Relaxed structures from a DFT study of the Σ51 (1 1 10)[1-10] symmetric tilt grain boundary in bcc W

They can include metastable forms and reference structures, such as a clean host or a free molecule. Learned potentials proposed many of the starting structures, and made any amorphous part.

One form of the boundary (W80), relaxed in r2SCAN:
80
Lattice="4.4816 0 0 0 11.3155 0 0 0 25.6039" pbc="T T T"
W 0 10.005 0.03
W 2.241 0.922 0.493
W 0 3.107 0.862
W 2.241 5.295 1.073
W 0 7.535 1.26
W 2.241 9.811 1.528
W 0 0.729 2.102
W 2.241 2.887 2.496
W 0 5.066 2.688
W 2.241 7.302 2.785
W 0 9.601 3.018
W 2.241 0.563 3.704
W 0 2.666 4.298
W 2.241 4.924 4.293
W 0 7.139 4.326
W 2.241 9.366 4.412
W 0 9.366 5.796
W 2.241 2.666 5.91
W 0 4.924 5.915
W 2.241 7.139 5.882
W 0 0.563 6.504
W 2.241 9.601 7.19
W 0 7.302 7.423
W 2.241 5.066 7.52
W 0 2.887 7.712
W 2.241 0.729 8.106
W 0 9.811 8.68
W 2.241 7.535 8.948
W 0 5.295 9.135
W 2.241 3.107 9.346
W 0 0.922 9.715
W 2.241 10.005 10.178
W 0 7.767 10.498
W 2.241 5.535 10.712
W 0 3.328 10.955
W 2.241 1.113 11.269
W 0 10.203 11.741
W 2.241 7.988 12.055
W 0 5.78 12.298
W 2.241 3.548 12.512
W 0 1.311 12.832
W 2.241 10.393 13.294
W 0 8.209 13.664
W 2.241 6.02 13.875
W 0 3.78 14.062
W 2.241 1.504 14.329
W 0 10.587 14.904
W 2.241 8.428 15.298
W 0 6.249 15.49
W 2.241 4.013 15.586
W 0 1.715 15.82
W 2.241 10.753 16.506
W 0 4.177 17.128
W 2.241 6.392 17.095
W 0 8.649 17.1
W 2.241 1.949 17.214
W 0 1.949 18.598
W 2.241 4.177 18.684
W 0 6.392 18.717
W 2.241 8.649 18.712
W 0 10.753 19.306
W 2.241 1.715 19.992
W 0 4.013 20.225
W 2.241 6.249 20.322
W 0 8.428 20.514
W 2.241 10.587 20.908
W 0 1.504 21.482
W 2.241 3.78 21.75
W 0 6.02 21.937
W 2.241 8.209 22.148
W 0 10.393 22.517
W 2.241 1.311 22.98
W 0 3.548 23.3
W 2.241 5.78 23.514
W 0 7.988 23.757
W 2.241 10.203 24.071
W 0 1.113 24.543
W 2.241 3.328 24.857
W 0 5.535 25.1
W 2.241 7.767 25.314

One form of the boundary (W160), relaxed in r2SCAN:
160
Lattice="8.9633 0 0 4.4816 11.3155 0 0 0 25.5467" pbc="T T T"
W 1.118 0.099 0.179
W 5.605 0.099 0.159
W 3.362 2.328 0.579
W 7.842 2.324 0.567
W 10.083 4.542 0.834
W 5.602 4.555 0.83
W 3.361 6.773 1.064
W 7.843 6.76 1.069
W 5.602 8.992 1.332
W 10.083 8.987 1.32
W 7.84 11.217 1.739
W 12.327 11.217 1.72
W 5.602 2.121 2.129
W 1.121 2.112 2.151
W 3.36 4.317 2.417
W 7.845 4.316 2.416
W 10.084 6.522 2.631
W 5.602 6.551 2.642
W 7.836 8.771 2.867
W 12.332 8.776 2.862
W 10.086 11.02 3.224
W 5.602 11.02 3.306
W 3.348 1.925 3.744
W 7.856 1.923 3.741
W 5.602 4.116 4.012
W 10.084 4.044 4.058
W 3.353 6.297 4.197
W 7.851 6.294 4.199
W 10.083 8.54 4.359
W 5.604 8.597 4.422
W 7.821 10.84 4.805
W 12.348 10.84 4.8
W 5.603 1.77 5.284
W 1.119 1.5 5.649
W 3.349 3.887 5.668
W 7.855 3.887 5.668
W 5.602 6.118 5.752
W 10.083 6.09 5.755
W 3.351 8.359 5.867
W 7.853 8.36 5.869
W 10.089 10.606 6.112
W 3.583 1.584 7.336
W 7.62 1.585 7.336
W 10.084 3.725 7.336
W 5.601 3.807 7.336
W 3.354 6.029 7.336
W 7.849 6.029 7.336
W 5.601 8.248 7.336
W 10.084 8.217 7.336
W 4.287 10.619 7.336
W 6.909 10.621 7.336
W 10.089 10.606 8.56
W 3.351 8.359 8.805
W 7.853 8.36 8.803
W 5.602 6.118 8.92
W 10.083 6.09 8.916
W 1.119 1.5 9.023
W 3.349 3.887 9.004
W 7.855 3.887 9.004
W 5.603 1.77 9.387
W 7.821 10.84 9.867
W 12.348 10.84 9.872
W 5.604 8.597 10.25
W 10.083 8.54 10.313
W 3.353 6.297 10.474
W 7.851 6.294 10.473
W 10.084 4.044 10.614
W 5.602 4.116 10.66
W 3.348 1.925 10.928
W 7.856 1.923 10.931
W 5.602 11.02 11.366
W 10.086 11.02 11.447
W 7.836 8.771 11.805
W 12.332 8.776 11.809
W 10.084 6.522 12.041
W 5.602 6.551 12.03
W 3.36 4.317 12.255
W 7.845 4.316 12.256
W 1.121 2.112 12.521
W 5.602 2.121 12.543
W 7.84 11.217 12.933
W 12.327 11.217 12.952
W 5.602 8.992 13.34
W 10.083 8.987 13.352
W 3.361 6.773 13.608
W 7.843 6.76 13.603
W 10.083 4.542 13.838
W 5.602 4.555 13.842
W 3.362 2.328 14.093
W 7.842 2.324 14.105
W 1.118 0.099 14.493
W 5.605 0.099 14.513
W 7.842 9.194 14.902
W 12.324 9.203 14.924
W 5.6 7 15.189
W 10.085 6.998 15.191
W 3.361 4.793 15.404
W 7.843 4.764 15.416
W 1.113 2.54 15.636
W 5.609 2.545 15.64
W 3.359 0.296 15.998
W 7.843 0.295 16.079
W 5.589 9.393 16.514
W 10.096 9.391 16.517
W 7.842 7.199 16.785
W 3.361 7.271 16.831
W 5.594 5.021 16.972
W 10.092 5.018 16.971
W 3.362 2.776 17.132
W 7.841 2.719 17.195
W 1.097 0.476 17.574
W 5.624 0.475 17.578
W 7.842 9.545 18.058
W 5.59 7.429 18.441
W 10.095 7.429 18.441
W 12.326 9.816 18.422
W 3.361 5.226 18.529
W 7.843 5.197 18.526
W 5.592 2.956 18.642
W 10.093 2.956 18.64
W 3.356 0.709 18.886
W 6.535 0.695 20.109
W 9.157 0.697 20.109
W 3.361 3.098 20.109
W 7.844 3.067 20.109
W 5.596 5.287 20.109
W 10.091 5.286 20.109
W 7.844 7.509 20.109
W 3.361 7.59 20.109
W 5.824 9.73 20.109
W 9.862 9.731 20.109
W 3.356 0.709 21.333
W 5.592 2.956 21.576
W 10.093 2.956 21.578
W 3.361 5.226 21.69
W 7.843 5.197 21.693
W 5.59 7.429 21.777
W 10.095 7.429 21.777
W 12.326 9.816 21.796
W 7.842 9.545 22.161
W 1.097 0.476 22.645
W 5.624 0.475 22.641
W 7.841 2.719 23.023
W 3.362 2.776 23.087
W 5.594 5.021 23.246
W 10.092 5.018 23.248
W 7.842 7.199 23.433
W 3.361 7.271 23.388
W 5.589 9.393 23.704
W 10.096 9.391 23.701
W 7.843 0.295 24.139
W 3.359 0.296 24.221
W 1.113 2.54 24.583
W 5.609 2.545 24.579
W 3.361 4.793 24.814
W 7.843 4.764 24.803
W 5.6 7 25.029
W 10.085 6.998 25.028
W 7.842 9.194 25.316
W 12.324 9.203 25.294

One form of the boundary (W170), relaxed in r2SCAN:
170
Lattice="8.9633 0 0 4.4816 11.3155 0 0 0 27.1241" pbc="T T T"
W 4.482 1.048 0.203
W 8.963 1.049 0.197
W 2.244 3.281 0.548
W 6.719 3.281 0.548
W 4.482 5.462 0.896
W 8.963 5.472 0.881
W 6.722 7.646 1.185
W 11.205 7.646 1.185
W 4.482 9.866 1.445
W 8.963 9.888 1.448
W 2.243 0.821 1.714
W 6.72 0.821 1.714
W 4.482 3.07 2.138
W 8.963 3.074 2.113
W 2.241 5.259 2.525
W 6.722 5.259 2.525
W 4.482 7.383 2.81
W 8.963 7.428 2.777
W 6.714 9.634 2.977
W 11.213 9.634 2.977
W 8.963 0.621 3.206
W 4.482 0.655 3.242
W 2.161 2.882 3.679
W 6.803 2.882 3.679
W 8.963 5.061 4.187
W 4.482 4.895 4.342
W 6.715 7.22 4.413
W 11.211 7.22 4.413
W 4.482 9.423 4.517
W 8.963 9.432 4.501
W 2.206 0.375 4.665
W 6.757 0.375 4.665
W 8.963 2.729 5.389
W 4.482 0.218 6.076
W 8.963 0.204 6.122
W 3.217 2.609 6.08
W 5.747 2.609 6.08
W 2.158 4.95 6.087
W 6.805 4.95 6.087
W 4.482 7.075 6.062
W 8.963 7.131 6.059
W 6.721 9.333 6.071
W 11.206 9.333 6.071
W 2.232 0.34 7.516
W 6.731 0.34 7.516
W 4.482 9.369 7.636
W 8.963 9.401 7.635
W 6.725 7.185 7.716
W 11.202 7.185 7.716
W 4.482 4.874 7.754
W 8.963 4.959 7.851
W 2.144 2.844 8.447
W 6.819 2.844 8.447
W 4.482 0.594 8.916
W 8.963 0.572 8.957
W 6.718 9.577 9.17
W 11.208 9.577 9.17
W 4.482 7.327 9.319
W 8.963 7.359 9.326
W 2.232 5.202 9.592
W 6.732 5.202 9.592
W 4.482 3.017 9.97
W 8.963 3.019 10.016
W 2.243 0.769 10.442
W 6.72 0.769 10.442
W 4.482 9.81 10.699
W 8.963 9.823 10.695
W 6.719 7.584 10.943
W 11.208 7.584 10.943
W 4.482 5.399 11.217
W 8.963 5.416 11.232
W 2.241 3.227 11.581
W 6.722 3.227 11.581
W 4.482 0.994 11.935
W 8.963 0.988 11.953
W 6.725 10.044 12.229
W 11.201 10.044 12.229
W 4.482 7.812 12.523
W 8.963 7.82 12.529
W 2.241 5.628 12.844
W 6.722 5.628 12.844
W 4.482 3.435 13.152
W 8.963 3.442 13.164
W 2.243 1.214 13.478
W 6.72 1.214 13.478
W 4.482 10.267 13.759
W 8.963 10.267 13.765
W 6.726 8.034 14.11
W 11.201 8.034 14.11
W 4.482 5.844 14.443
W 8.963 5.854 14.458
W 2.24 3.669 14.747
W 6.723 3.669 14.747
W 4.482 1.428 15.01
W 8.963 1.449 15.007
W 6.725 10.494 15.276
W 11.202 10.494 15.276
W 4.482 8.242 15.675
W 8.963 8.246 15.701
W 6.722 6.056 16.087
W 11.204 6.056 16.087
W 4.482 3.887 16.339
W 8.963 3.933 16.372
W 2.232 1.682 16.539
W 6.731 1.682 16.539
W 4.482 10.694 16.768
W 8.963 10.66 16.804
W 6.642 8.434 17.241
W 11.284 8.434 17.241
W 4.482 6.255 17.749
W 8.963 6.421 17.904
W 2.234 4.096 17.975
W 6.73 4.096 17.975
W 4.482 1.883 18.063
W 8.963 1.892 18.079
W 6.688 10.94 18.227
W 11.239 10.94 18.227
W 4.482 8.587 18.951
W 2.239 1.983 19.633
W 6.724 1.983 19.633
W 4.482 4.184 19.621
W 8.963 4.241 19.624
W 6.639 6.366 19.649
W 11.287 6.366 19.649
W 7.698 8.707 19.642
W 10.228 8.707 19.642
W 8.963 11.097 19.638
W 4.482 11.111 19.684
W 6.713 10.975 21.078
W 11.213 10.975 21.078
W 4.482 1.914 21.197
W 8.963 1.947 21.198
W 2.243 4.131 21.278
W 6.72 4.131 21.278
W 8.963 6.442 21.316
W 4.482 6.357 21.413
W 6.625 8.471 22.009
W 11.301 8.471 22.009
W 4.482 10.743 22.519
W 8.963 10.721 22.478
W 2.236 1.739 22.732
W 6.727 1.739 22.732
W 4.482 3.957 22.888
W 8.963 3.989 22.881
W 6.713 6.114 23.154
W 11.213 6.114 23.154
W 8.963 8.298 23.532
W 4.482 8.296 23.578
W 6.725 10.547 24.004
W 11.201 10.547 24.004
W 4.482 1.492 24.257
W 8.963 1.506 24.261
W 2.237 3.731 24.505
W 6.726 3.731 24.505
W 4.482 5.899 24.794
W 8.963 5.917 24.779
W 6.723 8.089 25.143
W 11.204 8.089 25.143
W 4.482 10.327 25.515
W 8.963 10.321 25.498
W 2.244 1.271 25.791
W 6.719 1.271 25.791
W 4.482 3.495 26.091
W 8.963 3.503 26.085
W 6.723 5.687 26.406
W 11.204 5.687 26.406
W 4.482 7.874 26.726
W 8.963 7.881 26.714
W 6.725 10.102 27.04
W 11.202 10.102 27.04

One form of the boundary (W80), relaxed in r2SCAN:
80
Lattice="4.4816 0 0 0 11.3155 0 0 0 25.6159" pbc="T T T"
W 1.12 11.217 0.185
W 3.361 2.121 0.589
W 1.12 4.32 0.871
W 3.361 6.532 1.078
W 1.12 8.775 1.306
W 3.361 11.024 1.68
W 1.12 1.928 2.189
W 3.361 4.088 2.483
W 1.12 6.305 2.655
W 3.361 8.537 2.81
W 1.12 10.831 3.264
W 3.361 1.733 3.852
W 1.12 3.873 4.155
W 3.361 6.1 4.212
W 1.12 8.373 4.331
W 3.361 10.566 4.572
W 1.12 1.49 5.796
W 3.361 3.784 5.796
W 1.12 6.028 5.796
W 3.361 8.208 5.796
W 3.361 10.566 7.019
W 1.12 8.373 7.26
W 1.12 3.873 7.436
W 3.361 6.1 7.38
W 3.361 1.733 7.74
W 1.12 10.831 8.327
W 3.361 8.537 8.781
W 1.12 6.305 8.937
W 3.361 4.088 9.108
W 1.12 1.928 9.402
W 3.361 11.024 9.911
W 1.12 8.775 10.285
W 3.361 6.532 10.513
W 1.12 4.32 10.72
W 3.361 2.121 11.002
W 1.12 11.217 11.406
W 3.361 8.988 11.83
W 1.12 6.763 12.083
W 3.361 4.552 12.316
W 1.12 2.327 12.569
W 3.361 0.099 12.993
W 1.12 9.195 13.397
W 3.361 6.996 13.679
W 1.12 4.784 13.886
W 3.361 2.54 14.114
W 1.12 0.291 14.488
W 3.361 9.388 14.997
W 1.12 7.228 15.291
W 3.361 5.01 15.463
W 1.12 2.779 15.618
W 3.361 0.485 16.072
W 1.12 9.582 16.66
W 1.12 5.216 17.019
W 3.361 7.443 16.963
W 3.361 2.942 17.139
W 1.12 0.749 17.38
W 1.12 3.107 18.604
W 3.361 5.288 18.604
W 1.12 7.531 18.604
W 3.361 9.826 18.604
W 1.12 0.749 19.827
W 3.361 2.942 20.068
W 1.12 5.216 20.188
W 3.361 7.443 20.244
W 1.12 9.582 20.548
W 3.361 0.485 21.135
W 1.12 2.779 21.589
W 3.361 5.01 21.744
W 1.12 7.228 21.916
W 3.361 9.388 22.21
W 1.12 0.291 22.719
W 3.361 2.54 23.093
W 1.12 4.784 23.321
W 3.361 6.996 23.528
W 1.12 9.195 23.81
W 3.361 0.099 24.214
W 1.12 2.327 24.638
W 3.361 4.552 24.891
W 1.12 6.763 25.124
W 3.361 8.988 25.377

One form of the boundary (W80), relaxed in r2SCAN:
80
Lattice="4.4816 0 0 0 11.3155 0 0 0 25.3943" pbc="T T T"
W 0.424 9.265 0.197
W 2.629 0.179 0.473
W 0.427 2.398 0.743
W 2.736 4.606 1.079
W 0.493 6.828 1.416
W 2.672 9.045 1.756
W 0.397 11.267 2.035
W 2.672 2.175 2.318
W 0.498 4.395 2.648
W 2.743 6.616 2.982
W 0.419 8.822 3.328
W 2.613 11.034 3.605
W 0.415 1.95 3.862
W 2.78 4.18 4.207
W 0.558 6.399 4.542
W 2.625 8.611 4.924
W 0.304 10.803 5.171
W 2.586 1.742 5.412
W 0.64 3.969 5.765
W 2.963 6.206 6.087
W 0.282 8.429 6.59
W 2.414 10.585 6.767
W 0.172 1.5 6.899
W 3.156 3.853 7.436
W 1.01 5.897 7.588
W 2.196 1.398 8.368
W 4.428 10.517 8.403
W 2.125 8.378 8.503
W 3.593 6.017 9.132
W 1.476 3.884 9.388
W 4.227 1.622 9.832
W 1.997 10.689 10.034
W 4.141 8.506 10.234
W 1.604 6.291 10.651
W 3.892 4.062 10.995
W 1.857 1.829 11.352
W 4.14 10.902 11.601
W 1.835 8.701 11.861
W 3.955 6.494 12.215
W 1.724 4.274 12.552
W 4.057 2.05 12.895
W 1.853 11.137 13.17
W 4.055 8.918 13.441
W 1.746 6.709 13.776
W 3.989 4.488 14.113
W 1.81 2.271 14.453
W 4.085 0.049 14.733
W 1.81 9.141 15.015
W 3.984 6.921 15.345
W 1.738 4.699 15.679
W 4.062 2.494 16.025
W 1.868 0.282 16.302
W 4.066 9.365 16.559
W 1.701 7.135 16.904
W 3.924 4.917 17.239
W 1.856 2.705 17.621
W 4.177 0.512 17.868
W 1.895 9.573 18.11
W 3.841 7.346 18.462
W 1.519 5.109 18.784
W 4.2 2.886 19.287
W 2.067 0.73 19.464
W 4.31 9.816 19.596
W 1.325 7.463 20.133
W 3.472 5.419 20.285
W 0.054 0.798 21.1
W 2.286 9.917 21.065
W 2.357 2.938 21.201
W 0.889 5.298 21.829
W 3.005 7.432 22.085
W 0.254 9.693 22.529
W 2.484 0.627 22.731
W 0.34 2.81 22.931
W 2.877 5.025 23.348
W 0.59 7.254 23.692
W 2.625 9.487 24.049
W 0.341 0.414 24.298
W 2.646 2.615 24.558
W 0.526 4.821 24.912
W 2.757 7.042 25.249

The cleaved cell (W160), relaxed in r2SCAN:
160
Lattice="8.9633 0 0 4.4816 11.3155 0 0 0 38.5467" pbc="T T F"
W 7.83 10.308 6.822
W 12.312 10.309 6.824
W 5.585 7.825 7.083
W 10.078 7.826 7.083
W 3.352 6.188 7.309
W 7.834 6.19 7.311
W 5.584 3.715 7.709
W 10.068 3.715 7.709
W 3.35 1.297 7.94
W 7.832 1.297 7.943
W 5.59 10.533 8.154
W 10.071 10.533 8.154
W 3.349 8.378 8.533
W 7.831 8.381 8.53
W 5.592 6.057 8.846
W 10.069 6.057 8.846
W 3.347 3.873 9.059
W 7.828 3.87 9.059
W 1.108 1.674 9.372
W 5.589 1.674 9.371
W 7.83 10.796 9.798
W 12.311 10.797 9.801
W 5.59 8.557 10.1
W 10.07 8.557 10.1
W 3.348 6.32 10.416
W 7.829 6.316 10.416
W 5.589 4.101 10.73
W 10.069 4.101 10.73
W 3.347 1.898 11.002
W 7.829 1.895 11.007
W 5.59 10.989 11.325
W 10.07 10.989 11.324
W 7.829 8.761 11.67
W 12.311 8.767 11.675
W 5.588 6.545 11.968
W 10.071 6.545 11.967
W 3.347 4.334 12.247
W 7.829 4.331 12.248
W 1.107 2.102 12.538
W 5.589 2.102 12.538
W 7.829 11.191 12.895
W 12.311 11.193 12.915
W 5.589 8.978 13.249
W 10.07 8.978 13.249
W 3.347 6.782 13.554
W 7.829 6.771 13.55
W 5.588 4.563 13.834
W 10.07 4.562 13.834
W 3.348 2.321 14.094
W 7.829 2.317 14.109
W 1.105 0.084 14.448
W 5.59 0.084 14.447
W 7.829 9.19 14.827
W 12.31 9.199 14.846
W 5.586 7.008 15.138
W 10.07 7.007 15.138
W 3.347 4.804 15.373
W 7.829 4.77 15.382
W 1.1 2.538 15.619
W 5.595 2.538 15.618
W 3.348 0.287 15.962
W 7.829 0.283 16.047
W 5.576 9.392 16.447
W 10.081 9.392 16.448
W 7.828 7.206 16.736
W 3.347 7.279 16.787
W 5.581 5.029 16.943
W 10.076 5.028 16.944
W 3.347 2.779 17.11
W 7.829 2.708 17.179
W 1.09 0.47 17.53
W 5.604 0.47 17.526
W 7.826 9.55 18.003
W 5.576 7.443 18.401
W 10.08 7.441 18.399
W 12.31 9.833 18.389
W 3.347 5.238 18.495
W 7.829 5.208 18.487
W 5.575 2.964 18.61
W 10.083 2.962 18.611
W 3.348 0.706 18.856
W 6.505 0.702 20.074
W 9.132 0.703 20.073
W 3.349 3.108 20.076
W 7.826 3.083 20.075
W 5.58 5.303 20.075
W 10.076 5.302 20.078
W 7.827 7.526 20.076
W 3.346 7.608 20.072
W 5.818 9.745 20.084
W 9.831 9.741 20.064
W 3.348 0.714 21.3
W 5.578 2.967 21.54
W 10.08 2.965 21.532
W 3.346 5.241 21.657
W 7.83 5.214 21.658
W 10.082 7.447 21.748
W 12.312 9.839 21.746
W 5.575 7.443 21.751
W 7.829 9.553 22.147
W 1.09 0.478 22.617
W 5.61 0.475 22.614
W 7.827 2.722 22.985
W 3.349 2.785 23.049
W 5.581 5.035 23.21
W 10.078 5.029 23.216
W 7.831 7.21 23.411
W 3.345 7.288 23.36
W 5.575 9.398 23.688
W 10.08 9.398 23.697
W 7.829 0.295 24.108
W 3.347 0.296 24.192
W 1.101 2.544 24.519
W 5.595 2.55 24.525
W 3.347 4.808 24.776
W 7.829 4.775 24.757
W 5.585 7.01 25.007
W 10.074 7.01 24.998
W 7.831 9.196 25.313
W 12.309 9.206 25.295
W 1.101 0.093 25.697
W 5.591 0.093 25.693
W 3.345 2.327 26.067
W 7.832 2.323 26.062
W 5.585 4.567 26.325
W 10.072 4.561 26.341
W 3.35 6.795 26.593
W 7.83 6.775 26.589
W 5.58 8.991 26.873
W 10.08 8.984 26.89
W 12.315 11.202 27.236
W 7.816 11.198 27.265
W 1.109 2.089 27.569
W 5.585 2.101 27.58
W 3.347 4.348 27.895
W 7.83 4.331 27.872
W 10.079 6.557 28.146
W 5.588 6.569 28.164
W 7.829 8.788 28.456
W 12.315 8.789 28.492
W 5.582 10.979 28.849
W 10.066 10.989 28.798
W 3.333 1.879 29.204
W 7.837 1.867 29.215
W 5.592 4.086 29.449
W 10.066 4.051 29.488
W 7.852 6.35 29.711
W 3.335 6.386 29.738
W 5.651 8.531 30.019
W 10.049 8.542 30.074
W 12.199 10.768 30.299
W 7.877 10.712 30.39
W 1.146 1.545 30.565
W 5.583 1.573 30.634
W 3.383 4.216 30.94
W 7.752 4.179 30.949
W 5.635 5.962 31.147
W 10.05 5.926 31.153
W 7.807 8.319 31.429
W 10.039 10.542 31.724

The cleaved cell (W160), relaxed in r2SCAN:
160
Lattice="8.9633 0 0 4.4816 11.3155 0 0 0 38.5467" pbc="T T F"
W 7.829 5.946 6.372
W 10.057 10.491 7.274
W 7.861 8.258 7.542
W 3.365 8.331 7.588
W 5.693 6.13 7.795
W 9.973 6.079 7.797
W 7.8 4.066 8.068
W 3.39 4.223 8.052
W 5.603 1.541 8.383
W 1.04 1.57 8.454
W 12.281 10.701 8.645
W 7.866 10.735 8.661
W 5.579 8.577 8.934
W 10.086 8.552 8.964
W 7.841 6.35 9.325
W 3.351 6.385 9.294
W 5.57 4.109 9.53
W 10.096 4.081 9.511
W 3.333 1.894 9.775
W 7.833 1.884 9.821
W 5.589 11.014 10.172
W 10.069 11.01 10.214
W 7.831 8.807 10.568
W 12.317 8.819 10.593
W 5.59 6.579 10.861
W 10.081 6.563 10.884
W 3.353 4.349 11.139
W 7.828 4.334 11.151
W 1.111 2.117 11.44
W 5.579 2.121 11.424
W 7.825 11.22 11.76
W 12.318 11.219 11.784
W 5.593 9.004 12.124
W 10.071 8.999 12.134
W 3.354 6.802 12.437
W 7.83 6.786 12.43
W 5.589 4.576 12.686
W 10.075 4.57 12.677
W 3.347 2.341 12.939
W 7.831 2.335 12.964
W 1.107 0.106 13.325
W 5.592 0.106 13.326
W 7.834 9.21 13.715
W 12.311 9.217 13.739
W 5.59 7.023 14.013
W 10.073 7.023 14.019
W 3.349 4.824 14.249
W 7.831 4.789 14.263
W 1.099 2.559 14.499
W 5.594 2.566 14.489
W 3.348 0.313 14.832
W 7.827 0.309 14.911
W 5.577 9.41 15.323
W 10.081 9.411 15.325
W 7.83 7.223 15.61
W 3.347 7.302 15.667
W 5.581 5.045 15.809
W 10.077 5.04 15.805
W 7.826 2.732 16.038
W 3.347 2.792 15.969
W 1.085 0.487 16.408
W 5.61 0.488 16.406
W 7.826 9.563 16.883
W 5.574 7.454 17.272
W 10.082 7.456 17.272
W 12.309 9.85 17.268
W 7.829 5.224 17.363
W 3.346 5.252 17.365
W 5.576 2.976 17.481
W 10.081 2.975 17.488
W 3.346 0.723 17.723
W 6.509 0.712 18.946
W 9.136 0.713 18.946
W 3.348 3.119 18.943
W 7.827 3.095 18.946
W 5.581 5.314 18.945
W 10.075 5.313 18.943
W 7.827 7.538 18.948
W 5.82 9.753 18.944
W 9.83 9.752 18.948
W 3.346 7.618 18.951
W 3.346 0.721 20.167
W 5.577 2.975 20.409
W 10.08 2.975 20.409
W 3.346 5.25 20.525
W 7.827 5.216 20.534
W 5.577 7.451 20.617
W 10.078 7.451 20.618
W 12.308 9.836 20.637
W 7.826 9.564 21.024
W 1.085 0.484 21.485
W 5.607 0.485 21.487
W 7.828 2.719 21.84
W 3.346 2.793 21.912
W 5.581 5.039 22.079
W 10.074 5.039 22.078
W 3.346 7.289 22.24
W 7.827 7.219 22.282
W 5.57 9.404 22.563
W 10.085 9.404 22.562
W 7.827 0.296 22.979
W 3.346 0.297 23.062
W 1.101 2.551 23.404
W 5.59 2.551 23.404
W 3.346 4.817 23.645
W 7.827 4.781 23.64
W 5.582 7.02 23.878
W 10.073 7.02 23.879
W 7.827 9.201 24.195
W 12.309 9.21 24.18
W 1.105 0.096 24.566
W 5.587 0.095 24.567
W 3.346 2.334 24.928
W 7.827 2.326 24.909
W 5.584 4.572 25.189
W 10.071 4.572 25.188
W 3.346 6.794 25.472
W 7.827 6.779 25.466
W 5.591 8.989 25.757
W 10.064 8.988 25.757
W 7.828 11.204 26.135
W 12.309 11.2 26.113
W 1.1 2.115 26.482
W 5.591 2.115 26.482
W 3.345 4.343 26.766
W 7.827 4.343 26.775
W 5.591 6.562 27.043
W 10.064 6.562 27.044
W 7.828 8.765 27.347
W 12.309 8.784 27.356
W 5.578 10.996 27.679
W 10.077 10.996 27.68
W 3.345 1.904 28.01
W 7.828 1.911 28.01
W 5.59 4.128 28.301
W 10.06 4.129 28.298
W 3.347 6.345 28.628
W 7.83 6.322 28.619
W 5.585 8.566 28.886
W 10.07 8.564 28.887
W 7.828 10.766 29.242
W 12.309 10.794 29.277
W 1.097 1.683 29.639
W 5.595 1.682 29.637
W 3.338 3.886 29.91
W 7.828 3.874 29.962
W 5.607 6.118 30.194
W 10.056 6.115 30.202
W 7.829 8.318 30.496
W 3.345 8.351 30.522
W 5.612 10.496 30.807
W 10.042 10.491 30.805
W 7.83 1.402 30.982
W 3.357 1.314 31.055
W 5.483 3.755 31.297
W 10.121 3.751 31.288
W 3.393 5.962 31.589
W 10.094 8.147 31.845
W 5.553 8.152 31.843
W 7.827 10.281 32.175
